Relaxed structures from a DFT study of these cases:
- a 2-atom Rh cluster on α-cristobalite SiO2(101) with 2.4 OSiMe3 and 2.4 OH per nm²
- a single Rh adatom on α-cristobalite SiO2(101) with 2.4 OSiMe3 and 2.4 OH per nm²
- a 3-atom Rh cluster on α-cristobalite SiO2(101) with 2.4 OSiMe3 and 2.4 OH per nm²
- a 4-atom Rh cluster on α-cristobalite SiO2(101) with 2.4 OSiMe3 and 2.4 OH per nm²
- a 5-atom Rh cluster on α-cristobalite SiO2(101) with 2.4 OSiMe3 and 2.4 OH per nm²
- a 6-atom Rh cluster on α-cristobalite SiO2(101) with 2.4 OSiMe3 and 2.4 OH per nm²

They can include metastable forms and reference structures, such as a clean host or a free molecule. Learned potentials proposed many of the starting structures, and made any amorphous part.

A slab (C12H48O64Rh2Si36), relaxed in rev-vdW-DF2 with the first 40 atoms held:
162
Lattice="12.8567 0 0 -2.0524 12.6918 0 0 0 30.6" pbc="T T F"
H 7.08 2.814 2
H 3.353 5.987 2
H -0.375 9.16 2
H 8.755 12.333 2
H 1.73 0.184 2.474
H 10.859 3.357 2.474
H 7.132 6.53 2.474
H 3.405 9.703 2.474
O 5.86 1.102 3.332
O 2.133 4.275 3.332
O 11.262 7.448 3.332
O 7.535 10.621 3.332
Si 6.589 2.542 3.355
Si 2.862 5.715 3.355
Si -0.866 8.888 3.355
Si 8.264 12.061 3.355
Si 2.254 0.294 3.843
O 9.266 0.518 3.774
Si 11.383 3.467 3.843
O 5.539 3.691 3.774
Si 7.656 6.64 3.843
O 1.812 6.864 3.774
Si 3.929 9.813 3.843
O 10.942 10.037 3.774
O 0 2.816 3.898
O 9.129 5.989 3.898
O 5.402 9.162 3.898
O 1.675 12.335 3.898
Si 5.232 0.017 4.345
O 2.383 1.84 4.29
Si 1.505 3.19 4.345
O 11.512 5.013 4.29
Si 10.634 6.363 4.345
O 7.785 8.186 4.29
Si 6.907 9.536 4.345
O 4.058 11.358 4.29
O 7.806 2.577 4.414
O 4.078 5.75 4.414
O 0.351 8.923 4.414
O 9.48 12.096 4.414
Si 9.106 1.717 4.843
O 10.417 2.672 4.892
Si 5.378 4.888 4.869
O 6.687 5.85 4.892
Si 1.644 8.065 4.856
O 2.964 9.011 4.895
Si 10.778 11.23 4.879
O -0.764 12.188 4.891
O 10.695 7.044 5.828
O 5.334 0.605 5.858
O 1.558 3.797 5.855
O 6.891 10.151 5.873
O 8.874 1.06 6.3
O 1.345 7.485 6.342
O 5.185 4.282 6.365
O 10.566 10.654 6.388
O 9.438 5.18 7.099
Si 4.767 0.24 7.332
O 0.367 1.918 7.286
Si 1.039 3.396 7.341
Si 10.15 6.633 7.303
O 2.017 11.462 7.288
O 5.703 8.348 7.361
Si 6.42 9.807 7.398
O 3.655 1.363 7.706
O 3.522 6.873 7.669
O 11.028 0.524 7.802
Si 9.569 1.223 7.752
O -0.082 4.479 7.802
Si 2.042 7.526 7.803
O 9.064 7.709 7.841
O 7.312 3.755 7.905
Si 5.806 4.368 7.87
O -0.167 10.074 7.887
Si -1.665 10.709 7.898
O 5.364 10.903 8
O 9.758 2.784 8.15
Si 8.865 4.139 8.209
Si 4.968 7.255 8.318
Si 12.506 0.928 8.372
O 2.262 3.47 8.415
O 5.869 5.907 8.399
O 11.369 6.605 8.384
O 2.197 9.044 8.392
O 7.675 9.841 8.429
Si 1.344 10.438 8.369
O 5.936 0.302 8.468
O -1.545 12.238 8.457
O 8.578 0.51 8.806
Si 3.537 2.541 8.822
Si -0.198 5.726 8.831
O 1.134 6.661 8.832
O 4.874 3.474 8.856
Si 8.919 8.915 8.927
O 10.266 9.835 8.911
Si 5.236 12.224 8.952
O 9.036 4.865 9.66
O 4.771 7.806 9.842
O 12.476 1.585 9.861
H 4.23 8.608 9.944
O 1.419 11.045 9.885
H 1.162 11.975 10.016
H 11.906 2.359 10.075
O 3.327 1.82 10.251
O -0.359 5.153 10.352
O 8.64 8.341 10.411
H 8.314 4.572 10.485
O 5.191 11.938 10.559
H 7.264 2.162 10.736
H 10.41 0.509 10.797
H 8.13 11.469 11.104
Rh 10.445 4.452 11.204
H 10.966 7.678 11.217
H -0.223 8.291 11.358
H 2.094 6.547 11.528
C 7.921 12.477 11.495
H 3.95 4.536 11.647
C 7.669 1.895 11.724
H 6.054 9.576 11.679
Si 8.142 0.042 11.751
H 5.43 3.583 11.769
C -0.97 7.616 11.811
Si 3.409 2.113 11.896
H 8.686 2.428 11.935
H 1.106 3.019 11.935
Si -0.28 5.883 11.899
H 7.63 5.877 11.93
H 5.703 7.852 11.919
H 5.097 0.299 12.033
Si 8.152 8.239 12
C 4.406 3.679 12.167
Rh 8.141 4.143 12.224
C 6.356 8.675 12.234
C 1.533 6.061 12.343
H 1.119 1.308 12.372
H 6.904 2.034 12.504
C 1.654 2.26 12.51
H 11.022 3.664 12.542
H 10.057 9.804 12.469
H 8.456 12.584 12.453
C 4.223 0.598 12.629
H 2.012 5.101 12.569
H 9.392 6.142 12.588
C 8.333 6.464 12.64
H 1.473 12.436 12.634
H -1.179 7.997 12.822
C 11.721 4.617 12.992
C 9.212 9.396 13.041
H 4.474 3.935 13.237
H 1.628 6.7 13.237
H 6.187 8.859 13.308
H -0.39 3.916 13.404
H 8.609 10.243 13.399
C 5.584 12.046 13.416
H 4.501 11.876 13.49
H 1.617 2.528 13.578
H 6.094 11.098 13.632
H 4.549 0.768 13.667
H 7.962 6.457 13.677
H 11.16 5.045 13.835
H 9.618 8.881 13.925
H 7.922 0.074 14.2

A slab (C12H48O64Rh2Si36, net moment 4 μB), relaxed in PBEsol with the first 40 atoms held:
162
Lattice="12.8567 0 0 -2.0524 12.6918 0 0 0 30.6" pbc="T T F"
H 7.08 2.814 2
H 3.353 5.987 2
H -0.375 9.16 2
H 8.755 12.333 2
H 1.73 0.184 2.474
H 10.859 3.357 2.474
H 7.132 6.53 2.474
H 3.405 9.703 2.474
O 5.86 1.102 3.332
O 2.133 4.275 3.332
O 11.262 7.448 3.332
O 7.535 10.621 3.332
Si 6.589 2.542 3.355
Si 2.862 5.715 3.355
Si -0.866 8.888 3.355
Si 8.264 12.061 3.355
Si 2.254 0.294 3.843
O 9.266 0.518 3.774
Si 11.383 3.467 3.843
O 5.539 3.691 3.774
Si 7.656 6.64 3.843
O 1.812 6.864 3.774
Si 3.929 9.813 3.843
O 10.942 10.037 3.774
O 0 2.816 3.898
O 9.129 5.989 3.898
O 5.402 9.162 3.898
O 1.675 12.335 3.898
Si 5.232 0.017 4.345
O 2.383 1.84 4.29
Si 1.505 3.19 4.345
O 11.512 5.013 4.29
Si 10.634 6.363 4.345
O 7.785 8.186 4.29
Si 6.907 9.536 4.345
O 4.058 11.358 4.29
O 7.806 2.577 4.414
O 4.078 5.75 4.414
O 0.351 8.923 4.414
O 9.48 12.096 4.414
Si 1.649 8.069 4.846
Si 9.108 1.721 4.854
O 10.418 2.673 4.882
Si 5.378 4.891 4.861
O 6.689 5.844 4.882
O 2.963 9.016 4.882
Si 10.78 11.23 4.86
O -0.773 12.195 4.883
O 10.692 6.988 5.844
O 5.267 0.61 5.86
O 1.511 3.815 5.857
O 6.966 10.157 5.851
O 1.397 7.481 6.329
O 10.584 10.59 6.338
O 8.906 1.146 6.354
O 5.169 4.31 6.36
O 5.827 8.261 7.24
O 0.444 1.951 7.343
O 9.605 5.076 7.268
Si 10.243 6.566 7.341
Si 6.489 9.736 7.344
O 2.045 11.466 7.339
Si 4.807 0.228 7.373
Si 1.109 3.431 7.382
O 3.61 6.902 7.643
O 11.075 0.618 7.806
Si 9.565 1.206 7.833
O 7.354 3.791 7.77
Si 5.847 4.379 7.836
Si 2.135 7.558 7.767
O -0.118 10.026 7.841
Si -1.614 10.639 7.824
O 3.743 1.328 7.9
O 9.11 7.592 7.881
O 5.383 10.781 7.899
O 0.005 4.448 8.011
Si 12.584 0.878 8.314
Si 8.841 4.112 8.333
Si 5.062 7.263 8.269
O 2.275 9.067 8.342
O -1.508 12.186 8.306
O 6.082 0.267 8.378
O 9.649 2.71 8.44
O 2.39 3.505 8.366
O 5.928 5.901 8.408
O 11.499 6.646 8.362
O 7.724 9.759 8.395
Si 1.365 10.428 8.396
O 8.689 0.281 8.819
O 1.265 6.677 8.804
O 10.316 9.774 8.833
Si 3.624 2.592 8.906
O 4.978 3.488 8.867
Si -0.09 5.797 8.915
Si 8.978 8.86 8.893
Si 5.287 12.07 8.886
O 8.846 4.75 9.831
O 4.942 7.896 9.765
H 4.515 8.768 9.839
O -0.198 1.362 9.893
H 8.517 5.66 9.928
O 1.396 10.977 9.911
H 12.209 2.178 10.172
O 3.354 2.103 10.415
O 8.748 8.284 10.381
H 0.594 11.413 10.354
O 5.122 11.582 10.416
O -0.269 5.48 10.498
H 0.332 8.607 10.496
H 7.616 2.012 10.954
H 11.475 8.38 10.979
H 5.898 1.574 11.129
H 2.524 6.737 11.284
C -0.328 8.264 11.306
Rh -1.071 12.676 11.389
H 9.836 0 11.522
C 6.889 1.492 11.6
H 0.926 3.612 11.555
H 6.345 9.755 11.579
H 4.168 4.818 11.66
Si 0.1 6.503 11.783
H 5.814 8.1 11.929
Si 5.338 12.409 11.865
Si 3.175 2.55 12.012
Si 8.272 8.228 11.977
Rh -1.351 10.511 11.953
H 7.424 5.903 12.109
H 5.373 3.637 12.216
H 9.199 5.9 12.184
C 1.917 6.491 12.17
H -0.084 8.9 12.207
C 6.548 8.872 12.202
C 1.375 2.955 12.315
C 4.333 3.974 12.347
H 0.783 2.004 12.362
H 9.637 10.254 12.42
C 7.138 12.39 12.362
C 8.299 6.442 12.509
H 6.864 2.027 12.563
H 2.248 5.52 12.561
H 2.952 0.206 12.744
H 3.245 11.405 12.743
H 7.479 11.406 12.716
H 2.126 7.252 12.941
C 9.471 9.27 12.975
H 4.613 0.789 13.065
C 3.555 1.083 13.084
H 10.911 5.893 13.091
C 4.276 11.52 13.111
H 9.355 0.419 13.18
H 10.426 8.741 13.158
H 1.252 3.425 13.305
C -0.86 5.904 13.26
H 6.396 9.147 13.259
H 4.679 10.514 13.305
H 4.222 4.348 13.378
H -0.55 4.88 13.521
H 8.243 6.381 13.609
H 9.065 9.545 13.961
H 3.263 1.288 14.127
H -0.656 6.549 14.131
H 4.242 12.062 14.07

A slab (C12H48O64Rh2Si36, net moment 4 μB), relaxed in rev-vdW-DF2 with the first 40 atoms held:
162
Lattice="12.8567 0 0 -2.0524 12.6918 0 0 0 30.6" pbc="T T F"
H 7.08 2.814 2
H 3.353 5.987 2
H -0.375 9.16 2
H 8.755 12.333 2
H 1.73 0.184 2.474
H 10.859 3.357 2.474
H 7.132 6.53 2.474
H 3.405 9.703 2.474
O 5.86 1.102 3.332
O 2.133 4.275 3.332
O 11.262 7.448 3.332
O 7.535 10.621 3.332
Si 6.589 2.542 3.355
Si 2.862 5.715 3.355
Si -0.866 8.888 3.355
Si 8.264 12.061 3.355
Si 2.254 0.294 3.843
O 9.266 0.518 3.774
Si 11.383 3.467 3.843
O 5.539 3.691 3.774
Si 7.656 6.64 3.843
O 1.812 6.864 3.774
Si 3.929 9.813 3.843
O 10.942 10.037 3.774
O 0 2.816 3.898
O 9.129 5.989 3.898
O 5.402 9.162 3.898
O 1.675 12.335 3.898
Si 5.232 0.017 4.345
O 2.383 1.84 4.29
Si 1.505 3.19 4.345
O 11.512 5.013 4.29
Si 10.634 6.363 4.345
O 7.785 8.186 4.29
Si 6.907 9.536 4.345
O 4.058 11.358 4.29
O 7.806 2.577 4.414
O 4.078 5.75 4.414
O 0.351 8.923 4.414
O 9.48 12.096 4.414
Si 9.105 1.719 4.853
O 10.42 2.67 4.893
Si 5.378 4.889 4.864
O 6.69 5.846 4.892
Si 1.649 8.064 4.856
O 2.964 9.016 4.892
Si 10.781 11.229 4.871
O -0.77 12.196 4.894
O 10.681 7.011 5.839
O 5.248 0.623 5.858
O 1.532 3.819 5.858
O 6.941 10.167 5.853
O 8.875 1.113 6.337
O 1.403 7.454 6.335
O 5.175 4.279 6.354
O 10.598 10.604 6.365
O 9.599 5.077 7.237
O 0.481 1.909 7.309
Si 10.235 6.573 7.337
O 5.831 8.246 7.253
O 2.085 11.421 7.331
Si 4.804 0.212 7.372
Si 1.121 3.409 7.375
Si 6.473 9.736 7.351
O 11.093 0.555 7.7
O 3.629 6.849 7.654
Si 9.587 1.164 7.791
O 7.383 3.731 7.759
Si 5.875 4.328 7.823
Si 2.145 7.497 7.778
O 3.702 1.269 7.926
O 9.105 7.593 7.904
O -0.109 10.025 7.892
Si -1.615 10.624 7.863
O 5.353 10.763 7.931
O -0.018 4.398 7.988
Si 12.572 0.863 8.272
Si 8.881 4.071 8.298
O 11.509 6.632 8.34
Si 5.088 7.217 8.275
O 6.096 0.294 8.355
O 9.723 2.68 8.37
O 2.388 3.479 8.384
O 5.97 5.856 8.392
O 2.286 9.013 8.351
O 7.721 9.784 8.387
Si 1.404 10.39 8.401
O -1.513 12.169 8.401
O 8.72 0.254 8.799
O 4.999 3.428 8.84
O 1.273 6.604 8.807
Si 3.627 2.556 8.919
Si -0.104 5.747 8.906
Si 8.95 8.862 8.92
O 10.304 9.77 8.87
Si 5.286 12.083 8.888
O 12.546 1.404 9.845
O 8.916 4.678 9.812
O 4.982 7.822 9.788
H 4.524 8.673 9.901
O 1.499 10.967 9.912
H 8.454 5.515 9.983
H 12.205 2.291 10.059
O 3.392 2.1 10.449
O 8.666 8.312 10.405
H -0.116 8.477 10.394
H 0.734 11.356 10.402
O 5.112 11.678 10.442
O -0.308 5.38 10.471
H 7.784 2.128 10.738
H 11.061 8.124 10.857
H 6.051 1.797 10.975
H 3.929 5.133 11.125
C -0.759 8.115 11.212
Rh -1.346 12.603 11.344
H 9.896 0.144 11.377
C 7.045 1.698 11.433
H 6.287 9.828 11.441
H 0.945 3.683 11.515
H 2.247 6.919 11.48
H 5.328 4.168 11.65
H 6.953 5.96 11.599
Si -0.175 6.444 11.785
Si 5.415 12.606 11.822
C 4.283 4.421 11.886
Si 3.274 2.843 11.952
Si 8.069 8.147 11.963
H -0.678 8.866 12.02
H 5.608 8.34 12.127
H 8.625 5.679 12.17
C 6.448 9.044 12.191
C 7.239 12.54 12.249
H 7.068 2.313 12.347
C 1.454 3.101 12.296
C 7.746 6.329 12.269
C 1.601 6.658 12.332
H 0.969 2.106 12.377
H 7.584 11.552 12.576
H 2.022 5.777 12.829
H 3.284 11.827 12.81
H 4.275 4.939 12.859
H 10.597 5.595 12.852
H 9.663 9.838 12.865
H 1.642 7.499 13.044
Rh -0.587 11.282 12.966
H 9.511 0.563 13.058
C 4.33 11.862 13.149
H 3.468 0.719 13.205
C 11.649 5.693 13.15
C 9.329 8.831 13.166
H 6.429 9.513 13.186
H 5.017 1.612 13.274
C 3.926 1.718 13.289
H 1.3 3.602 13.265
H 7.365 6.213 13.298
H 10.218 8.195 13.255
H 12.018 4.689 13.408
H 4.645 10.833 13.373
H 11.69 6.311 14.061
H 4.369 12.443 14.083
H 8.87 8.912 14.164
H 3.637 2.132 14.27

A slab (C12H48O64Rh3Si36, net moment 3 μB), relaxed in r2SCAN+rVV10 with the first 40 atoms held:
163
Lattice="12.8567 0 0 -2.0524 12.6918 0 0 0 30.6" pbc="T T F"
H 7.08 2.814 2
H 3.353 5.987 2
H -0.375 9.16 2
H 8.755 12.333 2
H 1.73 0.184 2.474
H 10.859 3.357 2.474
H 7.132 6.53 2.474
H 3.405 9.703 2.474
O 5.86 1.102 3.332
O 2.133 4.275 3.332
O 11.262 7.448 3.332
O 7.535 10.621 3.332
Si 6.589 2.542 3.355
Si 2.862 5.715 3.355
Si -0.866 8.888 3.355
Si 8.264 12.061 3.355
Si 2.254 0.294 3.843
O 9.266 0.518 3.774
Si 11.383 3.467 3.843
O 5.539 3.691 3.774
Si 7.656 6.64 3.843
O 1.812 6.864 3.774
Si 3.929 9.813 3.843
O 10.942 10.037 3.774
O 0 2.816 3.898
O 9.129 5.989 3.898
O 5.402 9.162 3.898
O 1.675 12.335 3.898
Si 5.232 0.017 4.345
O 2.383 1.84 4.29
Si 1.505 3.19 4.345
O 11.512 5.013 4.29
Si 10.634 6.363 4.345
O 7.785 8.186 4.29
Si 6.907 9.536 4.345
O 4.058 11.358 4.29
O 7.806 2.577 4.414
O 4.078 5.75 4.414
O 0.351 8.923 4.414
O 9.48 12.096 4.414
Si 9.101 1.723 4.831
Si 5.377 4.892 4.849
Si 1.649 8.068 4.838
O 10.411 2.67 4.869
O 6.681 5.847 4.866
O 2.957 9.015 4.866
Si 10.779 11.229 4.857
O -0.78 12.195 4.868
O 5.267 0.653 5.83
O 1.538 3.826 5.835
O 10.674 7.001 5.83
O 6.932 10.164 5.842
O 8.859 1.123 6.302
O 5.2 4.303 6.343
O 1.429 7.468 6.316
O 10.617 10.591 6.338
Si 4.799 0.264 7.33
O 0.386 2.011 7.305
Si 1.093 3.464 7.342
O 9.542 5.158 7.278
Si 10.217 6.625 7.331
O 5.825 8.308 7.299
Si 6.479 9.785 7.346
O 2.078 11.487 7.251
O 11.057 0.567 7.643
Si 9.573 1.198 7.739
O 3.619 6.921 7.69
O 7.358 3.776 7.813
Si 5.855 4.371 7.819
Si 2.141 7.57 7.76
Si -1.585 10.699 7.82
O 3.723 1.348 7.85
O 0.006 4.524 7.891
O 9.137 7.7 7.864
O -0.094 10.091 7.87
O 5.387 10.831 7.913
Si 12.524 0.9 8.216
O -1.505 12.259 8.232
O 6.074 0.321 8.32
O 9.731 2.723 8.261
O 2.353 3.509 8.341
Si 8.87 4.093 8.295
O 11.486 6.685 8.327
Si 5.082 7.264 8.287
O 2.281 9.091 8.275
Si 1.42 10.472 8.335
O 5.945 5.899 8.359
O 7.743 9.85 8.351
O 8.683 0.346 8.763
O 4.944 3.502 8.822
Si -0.103 5.824 8.844
O 1.237 6.724 8.792
Si 3.596 2.603 8.858
Si 8.977 8.954 8.876
O 10.332 9.861 8.853
Si 5.277 12.15 8.851
O 12.413 1.422 9.779
O 8.961 4.617 9.825
O 5.009 7.835 9.806
O 1.561 11.143 9.784
H 11.992 2.272 9.958
H 4.57 8.679 9.953
H 8.356 5.305 10.118
O 3.328 2.118 10.359
O -0.3 5.388 10.384
O 8.732 8.432 10.37
H 0.809 11.193 10.43
O 5.113 11.757 10.399
H -0.316 8.448 10.469
H 7.434 2.22 10.652
H 10.887 7.873 10.854
H 6.743 6.138 11.007
H 5.806 1.689 11.074
H 9.774 0.744 11.249
C -0.961 8.007 11.243
H 6.313 9.876 11.152
Rh -1.428 10.467 11.234
Rh 0.409 0.141 11.442
C 6.841 1.713 11.418
H 0.909 3.627 11.458
H 3.886 4.943 11.512
H 2.102 7.011 11.501
Si -0.256 6.351 11.745
Si 7.974 8.149 11.823
Si 5.435 12.69 11.75
Si 3.14 2.617 11.923
H 5.248 3.916 11.947
C 7.359 6.388 11.875
C 9.327 0.131 12.036
H 8.156 5.651 12.002
H 7.807 11.871 12.044
H -0.956 8.66 12.146
C 6.549 9.313 12.053
C 4.202 4.129 12.171
H 6.891 2.324 12.323
C 1.357 3.039 12.26
C 1.484 6.644 12.325
H 3.705 0.293 12.383
H 0.756 2.13 12.423
H 5.649 8.774 12.355
H 10.523 5.376 12.633
H 1.962 5.758 12.739
H 6.703 6.283 12.744
Rh -0.003 11.706 12.684
H 6.793 10.03 12.837
H 3.496 11.68 12.875
H 9.527 0.627 12.99
C 3.647 1.195 13.033
C 11.544 5.49 13.006
H 1.477 7.417 13.099
H 9.646 9.421 13.14
H 1.285 3.614 13.188
H 4.143 4.494 13.2
H 11.932 4.489 13.206
C 9.178 8.431 13.21
C 4.524 11.902 13.17
H 9.97 7.686 13.258
H 4.624 1.304 13.504
H 4.984 10.969 13.491
H 2.9 1.043 13.824
H 11.507 6.032 13.953
H 4.491 12.572 14.032
H 8.627 8.389 14.155

A slab (C12H48O64Rh3Si36, net moment 3 μB), relaxed in r2SCAN+rVV10 with the first 40 atoms held:
163
Lattice="12.8567 0 0 -2.0524 12.6918 0 0 0 30.6" pbc="T T F"
H 7.08 2.814 2
H 3.353 5.987 2
H -0.375 9.16 2
H 8.755 12.333 2
H 1.73 0.184 2.474
H 10.859 3.357 2.474
H 7.132 6.53 2.474
H 3.405 9.703 2.474
O 5.86 1.102 3.332
O 2.133 4.275 3.332
O 11.262 7.448 3.332
O 7.535 10.621 3.332
Si 6.589 2.542 3.355
Si 2.862 5.715 3.355
Si -0.866 8.888 3.355
Si 8.264 12.061 3.355
Si 2.254 0.294 3.843
O 9.266 0.518 3.774
Si 11.383 3.467 3.843
O 5.539 3.691 3.774
Si 7.656 6.64 3.843
O 1.812 6.864 3.774
Si 3.929 9.813 3.843
O 10.942 10.037 3.774
O 0 2.816 3.898
O 9.129 5.989 3.898
O 5.402 9.162 3.898
O 1.675 12.335 3.898
Si 5.232 0.017 4.345
O 2.383 1.84 4.29
Si 1.505 3.19 4.345
O 11.512 5.013 4.29
Si 10.634 6.363 4.345
O 7.785 8.186 4.29
Si 6.907 9.536 4.345
O 4.058 11.358 4.29
O 7.806 2.577 4.414
O 4.078 5.75 4.414
O 0.351 8.923 4.414
O 9.48 12.096 4.414
Si 9.106 1.727 4.829
Si 5.375 4.889 4.844
Si 1.65 8.064 4.845
Si 10.775 11.237 4.848
O 10.412 2.673 4.864
O 6.679 5.843 4.864
O 2.952 9.021 4.864
O -0.773 12.185 4.866
O 5.301 0.633 5.838
O 1.55 3.812 5.84
O 10.684 6.994 5.831
O 6.899 10.141 5.859
O 8.891 1.141 6.307
O 5.169 4.252 6.312
O 1.461 7.459 6.326
O 10.539 10.653 6.334
O 9.505 5.109 7.192
O 2.058 11.472 7.242
Si 4.819 0.233 7.322
O 0.465 1.91 7.251
Si 1.102 3.393 7.332
Si 10.196 6.567 7.308
O 5.78 8.281 7.301
Si 6.458 9.741 7.37
O 11.083 0.602 7.686
Si 9.598 1.217 7.749
O -0.161 10.096 7.727
O 3.723 1.297 7.834
O 7.337 3.704 7.752
Si 5.844 4.325 7.777
O 3.595 6.928 7.819
Si 2.106 7.534 7.807
O 9.109 7.628 7.844
Si -1.661 10.691 7.809
O -0.012 4.419 7.893
O 5.398 10.796 7.997
Si 1.326 10.439 8.24
Si 12.557 0.914 8.274
O 9.702 2.733 8.312
Si 8.826 4.09 8.253
O 5.968 5.856 8.26
O 11.442 6.574 8.329
Si 5.101 7.227 8.334
O 2.159 9.072 8.315
O 6.048 0.251 8.365
O 2.35 3.452 8.354
O 7.733 9.777 8.364
O -1.553 12.206 8.373
O 8.685 0.338 8.727
Si 3.604 2.556 8.845
O 4.939 3.464 8.798
Si -0.141 5.724 8.842
O 1.181 6.646 8.778
O 10.314 9.79 8.812
Si 8.977 8.878 8.863
Si 5.299 12.139 8.888
O 8.854 4.72 9.749
O 1.248 11.115 9.744
O 12.519 1.538 9.769
H 1.046 12.056 9.835
H 12.181 2.43 9.888
H 8.314 5.5 9.916
O 5.216 7.716 9.851
O 3.371 1.968 10.322
H 7.447 2.373 10.285
O -0.341 5.257 10.371
H 4.523 8.195 10.391
O 8.76 8.322 10.35
O 5.216 11.92 10.495
H -0.041 8.268 10.638
H 11.072 8.046 10.883
H 6.213 9.59 10.948
H 9.962 1.386 11.019
H 5.949 1.88 11.061
C 7.025 1.977 11.21
H 6.579 6.298 11.234
H 8.119 12.344 11.192
C -0.806 7.913 11.341
H 3.689 4.859 11.355
Rh 1.891 9.871 11.488
Si 7.805 0.348 11.646
C 9.666 0.522 11.617
H 0.866 3.371 11.564
Si -0.409 6.15 11.778
H 1.999 6.41 11.762
Si 8.02 8.22 11.829
Rh 4.239 9.969 11.783
Si 3.159 2.487 11.894
H 5.123 3.985 11.878
C 6.724 9.553 11.923
H 7.204 2.722 11.99
C 7.279 6.529 12.04
H 0.839 1.679 12.053
C 4.056 4.113 12.067
H 8.035 5.743 12.11
H 7.177 10.522 12.131
C 1.336 2.637 12.22
H -0.744 8.55 12.228
H 10.234 5.233 12.337
Rh 3.02 8.025 12.453
H 10.053 0.671 12.63
C 1.278 6.175 12.585
H 3.558 0.174 12.707
H 6.011 9.284 12.734
C 11.201 5.277 12.843
C 3.867 1.181 13.009
H 4.956 1.195 13.02
H 11.528 4.248 13.015
H 6.702 6.506 12.97
H 9.779 9.509 13.001
H 3.942 4.534 13.07
H 1.589 5.245 13.057
C 9.26 8.563 13.172
H 1.156 2.935 13.257
H 1.274 6.98 13.343
H 10.01 7.779 13.266
H 4.211 11.93 13.284
C 5.193 12.422 13.314
H 11.067 5.753 13.816
H 5.904 11.72 13.753
H 7.162 0.578 14.003
H 3.525 1.331 14.037
H 8.735 8.64 14.128

A slab (C12H48O64Rh3Si36, net moment 3 μB), relaxed in r2SCAN+rVV10 with the first 40 atoms held:
163
Lattice="12.8567 0 0 -2.0524 12.6918 0 0 0 30.6" pbc="T T F"
H 7.08 2.814 2
H 3.353 5.987 2
H -0.375 9.16 2
H 8.755 12.333 2
H 1.73 0.184 2.474
H 10.859 3.357 2.474
H 7.132 6.53 2.474
H 3.405 9.703 2.474
O 5.86 1.102 3.332
O 2.133 4.275 3.332
O 11.262 7.448 3.332
O 7.535 10.621 3.332
Si 6.589 2.542 3.355
Si 2.862 5.715 3.355
Si -0.866 8.888 3.355
Si 8.264 12.061 3.355
Si 2.254 0.294 3.843
O 9.266 0.518 3.774
Si 11.383 3.467 3.843
O 5.539 3.691 3.774
Si 7.656 6.64 3.843
O 1.812 6.864 3.774
Si 3.929 9.813 3.843
O 10.942 10.037 3.774
O 0 2.816 3.898
O 9.129 5.989 3.898
O 5.402 9.162 3.898
O 1.675 12.335 3.898
Si 5.232 0.017 4.345
O 2.383 1.84 4.29
Si 1.505 3.19 4.345
O 11.512 5.013 4.29
Si 10.634 6.363 4.345
O 7.785 8.186 4.29
Si 6.907 9.536 4.345
O 4.058 11.358 4.29
O 7.806 2.577 4.414
O 4.078 5.75 4.414
O 0.351 8.923 4.414
O 9.48 12.096 4.414
Si 9.103 1.723 4.832
Si 5.377 4.893 4.848
Si 1.649 8.068 4.84
O 10.41 2.672 4.867
O 6.681 5.848 4.865
O 2.957 9.015 4.865
Si 10.777 11.228 4.856
O -0.78 12.192 4.868
O 5.25 0.633 5.838
O 1.561 3.836 5.828
O 10.668 7.008 5.828
O 6.924 10.174 5.836
O 8.882 1.12 6.305
O 5.199 4.304 6.34
O 1.43 7.478 6.322
O 10.604 10.588 6.338
O 0.402 1.997 7.245
Si 4.8 0.255 7.347
Si 1.104 3.451 7.324
O 9.521 5.181 7.276
Si 10.223 6.635 7.332
O 5.841 8.319 7.311
Si 6.481 9.802 7.343
O 2.089 11.473 7.32
O 11.074 0.584 7.681
Si 9.588 1.213 7.747
O 3.628 6.938 7.682
O 7.354 3.781 7.815
Si 5.852 4.374 7.817
Si 2.14 7.56 7.768
Si -1.583 10.706 7.811
O 3.72 1.335 7.866
O 0 4.494 7.868
O 9.173 7.728 7.887
O -0.104 10.075 7.852
O 5.393 10.845 7.918
Si 12.56 0.913 8.202
O 9.735 2.744 8.249
O -1.477 12.265 8.208
O 6.089 0.341 8.314
O 2.343 3.486 8.349
Si 8.865 4.106 8.293
O 11.506 6.665 8.309
Si 5.088 7.273 8.289
O 2.257 9.072 8.319
O 7.763 9.884 8.323
O 5.943 5.902 8.357
Si 1.396 10.452 8.375
O 8.695 0.36 8.766
O 4.937 3.503 8.811
Si -0.096 5.788 8.829
O 1.252 6.676 8.782
Si 3.597 2.595 8.869
Si 8.973 8.985 8.885
O 10.335 9.901 8.883
Si 5.288 12.168 8.853
O 12.538 1.457 9.757
O 8.961 4.636 9.821
O 5.012 7.837 9.81
O 1.46 11.091 9.843
H 12.178 2.331 9.951
H 4.572 8.68 9.959
H 8.317 5.279 10.132
O 3.352 2.123 10.379
O -0.301 5.326 10.359
H -0.4 8.343 10.365
O 8.684 8.489 10.377
H 0.666 11.153 10.426
O 5.112 11.784 10.401
H 7.566 2.227 10.595
H 10.807 7.768 10.739
H 5.89 1.808 10.959
H 6.753 6.163 10.986
C -1.052 7.926 11.144
Rh -1.602 10.451 11.114
H 3.714 5.108 11.166
H 6.274 9.929 11.222
H 9.807 0.61 11.289
C 6.909 1.782 11.347
Rh 0.495 0.133 11.421
H 0.817 3.518 11.444
H 2.001 7.036 11.603
Si 7.457 0.044 11.749
H 5.149 4.213 11.662
Si -0.346 6.299 11.717
Si 7.94 8.181 11.834
Si 3.172 2.78 11.892
C 4.1 4.398 11.903
C 7.359 6.409 11.864
H 8.169 5.688 11.988
H -1.078 8.627 12.007
C 9.286 0.111 12.11
C 6.484 9.304 12.089
H 6.957 2.422 12.232
C 1.354 3.006 12.243
H 5.585 8.726 12.308
H 7.712 11.834 12.25
H 0.884 2.024 12.445
C 1.353 6.633 12.385
H 10.417 5.283 12.518
H 6.697 6.28 12.725
H 1.837 5.754 12.806
H 3.362 11.873 12.802
H 4.061 4.881 12.882
C 11.419 5.417 12.932
H 6.675 9.965 12.935
H 3.46 0.604 12.959
H 9.467 0.7 13.015
Rh -0.55 11.418 12.999
H 11.82 4.424 13.147
C 4.402 11.977 13.118
C 3.83 1.614 13.174
H 4.916 1.585 13.22
H 1.22 3.576 13.167
H 1.28 7.39 13.172
H 9.956 7.725 13.233
C 9.153 8.461 13.212
H 9.608 9.458 13.155
H 4.772 10.985 13.376
H 11.333 5.955 13.878
H 4.422 12.589 14.023
H 3.454 1.902 14.16
H 8.616 8.392 14.164
